Relaxed structures: P-3m1 Co2AlSi2(01-11) on I41/amd Mo2N(100)

3 cells of Co2AlSi2(01-11) on 2 of Mo2N(100), with [1-101] along [001]; the film is strained by +4.8% and −2.9% in the plane and −0.5% along its normal. The learned potential PET-MAD placed the film on the substrate, for up to three pairs of terminations. DFT then relaxed up to 6 Å on each side of the interface, with the rest of the substrate held and the rest of the film rigid, and the same atoms of each slab alone.

The interface (15 Al, 30 Co, 48 Mo, 24 N and 30 Si atoms), relaxed in r2SCAN+rVV10:
147
Lattice="0 7.9133 0 -8.5105 0 0 0 0 38.4" pbc="T T F"
N -6.383 0.152 6.871
N -2.128 0.152 6.871
N -4.256 5.768 6.87
N -0.001 5.768 6.87
Mo -6.382 5.973 7.161
Mo -2.127 5.973 7.161
Mo -4.257 7.864 7.164
Mo -0.002 7.864 7.164
Mo -6.383 2.135 7.269
Mo -2.128 2.135 7.269
Mo -8.508 3.792 7.269
Mo -4.253 3.792 7.269
Mo -4.259 6.005 9.122
Mo -0.004 6.005 9.122
Mo -6.379 7.835 9.119
Mo -2.124 7.835 9.119
Mo -4.255 1.75 9.261
Mo 0.001 1.75 9.261
N -6.384 2.045 9.255
N -2.129 2.045 9.255
N -4.255 3.882 9.253
N 0 3.882 9.253
Mo -6.38 4.178 9.257
Mo -2.125 4.178 9.257
N -4.261 5.954 11.271
N -0.006 5.954 11.271
N -6.385 7.891 11.27
N -2.13 7.891 11.27
Mo -8.508 0.13 11.363
Mo -4.253 0.13 11.363
Mo -6.384 2.078 11.357
Mo -2.129 2.078 11.357
Mo -8.509 3.855 11.358
Mo -4.254 3.855 11.358
Mo -6.384 5.805 11.363
Mo -2.128 5.805 11.363
N -4.256 3.973 13.428
Mo -4.241 6.029 13.415
Mo -0.003 6.056 13.415
Mo -6.392 7.826 13.411
Mo -2.123 7.816 13.405
Mo -8.508 1.919 13.47
Mo -4.254 1.903 13.476
N -6.38 1.967 13.472
N -2.127 1.954 13.512
N -8.509 3.998 13.484
Mo -6.388 4.034 13.463
Mo -2.118 4.032 13.452
Mo -8.506 0.146 15.531
Mo -2.136 5.808 15.497
N -4.258 5.974 15.537
N -6.368 7.874 15.519
Mo -4.238 0.147 15.628
Mo -8.497 3.878 15.648
Mo -4.293 3.875 15.617
Mo -6.383 5.788 15.594
N -0.002 5.961 15.568
N -2.122 7.885 15.604
Mo -2.106 2.043 15.665
Mo -6.377 2.059 15.667
Mo -2.191 4.117 17.532
N -4.276 3.809 17.61
Mo -4.207 5.99 17.645
Mo -6.468 7.824 17.601
Mo -8.504 1.879 17.696
Mo -6.374 4.16 17.699
Mo -0.034 6.161 17.669
Mo -2.026 7.764 17.662
Mo -4.237 1.678 17.816
N -6.36 2.032 17.756
N -0.033 4.04 17.764
N -2.129 1.99 17.89
Si -8.053 0.064 19.561
Si -2.238 2.673 19.727
Al -6.186 1.939 19.822
Al -0.256 4.401 19.785
Co -2.75 4.895 19.837
Si -5.226 5.384 19.76
Co -5.617 7.575 19.849
Al -3.321 7.167 20.007
Co -0.045 2.151 20.42
Co -0.958 6.577 20.55
Co -3.881 1.444 20.681
Co -6.605 4.013 20.73
Si -1.565 0.826 21.069
Si -4.163 3.674 21.148
Si -7.038 6.329 21.142
Si -5.152 0.071 22.084
Si -2.278 5.321 22.063
Si -7.774 2.826 22.362
Co -8.402 4.967 22.415
Co -5.531 2.335 22.489
Co -2.738 7.56 22.467
Al -3.227 1.882 22.939
Al -5.99 4.598 22.92
Al -0.402 7.157 22.907
Co -0.851 1.511 23.269
Co -3.686 4.129 23.393
Co -6.57 6.776 23.39
Si -6.896 1.09 23.82
Si -1.296 3.789 23.787
Si -4.13 6.392 23.782
Si -2.213 0.148 24.753
Si -5.05 2.786 24.753
Si -7.887 5.424 24.753
Co -2.623 2.416 25.16
Co -5.46 5.053 25.16
Co -8.297 7.691 25.16
Al -0.289 1.999 25.612
Al -3.126 4.636 25.612
Al -5.962 7.274 25.612
Co -6.466 1.581 26.066
Co -0.792 4.218 26.066
Co -3.629 6.856 26.066
Si -4.04 1.209 26.47
Si -6.877 3.847 26.47
Si -1.203 6.484 26.47
Si -7.807 0.244 27.455
Si -2.134 2.882 27.455
Si -4.97 5.519 27.455
Co -8.222 2.512 27.83
Co -2.548 5.149 27.83
Co -5.385 7.787 27.83
Al -5.877 2.106 28.297
Al -0.203 4.744 28.297
Al -3.04 7.382 28.297
Co -3.551 1.688 28.744
Co -6.388 4.326 28.744
Co -0.714 6.964 28.744
Si -1.133 1.31 29.169
Si -3.97 3.948 29.169
Si -6.807 6.586 29.169
Si -4.885 0.368 30.109
Si -7.721 3.006 30.109
Si -2.048 5.643 30.109
Co -5.318 2.6 30.522
Co -8.155 5.238 30.522
Co -2.482 7.875 30.522
Al -3.03 2.104 31.208
Al -5.866 4.741 31.208
Al -0.193 7.379 31.208
Co -0.589 1.766 31.33
Co -3.426 4.403 31.33
Co -6.262 7.041 31.33
Si -6.828 1.288 31.603
Si -1.154 3.926 31.603
Si -3.991 6.563 31.603

The strained slab of P-3m1 Co2AlSi2(01-11) alone (15 Al, 30 Co and 30 Si atoms), relaxed in r2SCAN+rVV10:
75
Lattice="0 7.9133 0 -8.5105 0 0 0 0 25.6" pbc="T T F"
Si -7.932 0.125 6.853
Si -2.258 2.763 6.853
Si -5.095 5.401 6.853
Al -6.005 1.974 7.104
Co -8.467 2.292 7.09
Al -0.331 4.612 7.104
Co -2.794 4.93 7.09
Al -3.168 7.249 7.104
Co -5.631 7.567 7.09
Co -3.768 1.426 7.873
Co -6.605 4.064 7.873
Co -0.931 6.701 7.873
Si -1.352 1.034 8.305
Si -4.189 3.671 8.305
Si -7.026 6.309 8.305
Si -5.106 0.077 9.258
Si -7.943 2.714 9.258
Si -2.269 5.352 9.258
Co -5.543 2.329 9.638
Co -8.38 4.966 9.638
Co -2.706 7.604 9.638
Al -3.206 1.914 10.106
Al -6.043 4.552 10.106
Al -0.369 7.189 10.106
Co -0.863 1.508 10.572
Co -3.7 4.146 10.572
Co -6.536 6.783 10.572
Si -6.949 1.136 10.957
Si -1.275 3.774 10.957
Si -4.112 6.412 10.957
Si -2.217 0.16 11.939
Si -5.054 2.798 11.939
Si -7.891 5.435 11.939
Co -2.627 2.427 12.347
Co -5.464 5.065 12.347
Co -8.301 7.703 12.347
Al -0.293 2.01 12.798
Al -3.13 4.648 12.798
Al -5.966 7.286 12.798
Co -6.47 1.592 13.252
Co -0.796 4.23 13.252
Co -3.633 6.868 13.252
Si -4.044 1.221 13.656
Si -6.881 3.858 13.656
Si -1.207 6.496 13.656
Si -7.811 0.256 14.641
Si -2.138 2.893 14.641
Si -4.975 5.531 14.641
Co -8.226 2.523 15.016
Co -2.552 5.161 15.016
Co -5.389 7.799 15.016
Al -5.881 2.118 15.484
Al -0.207 4.756 15.484
Al -3.044 7.394 15.484
Co -3.555 1.7 15.93
Co -6.392 4.338 15.93
Co -0.718 6.976 15.93
Si -1.137 1.322 16.355
Si -3.974 3.96 16.355
Si -6.811 6.597 16.355
Si -4.889 0.379 17.296
Si -7.725 3.017 17.296
Si -2.052 5.655 17.296
Co -5.322 2.612 17.708
Co -8.159 5.25 17.708
Co -2.486 7.887 17.708
Al -3.034 2.115 18.394
Al -5.87 4.753 18.394
Al -0.197 7.391 18.394
Co -0.593 1.777 18.516
Co -3.43 4.415 18.516
Co -6.266 7.053 18.516
Si -6.832 1.3 18.789
Si -1.158 3.937 18.789
Si -3.995 6.575 18.789
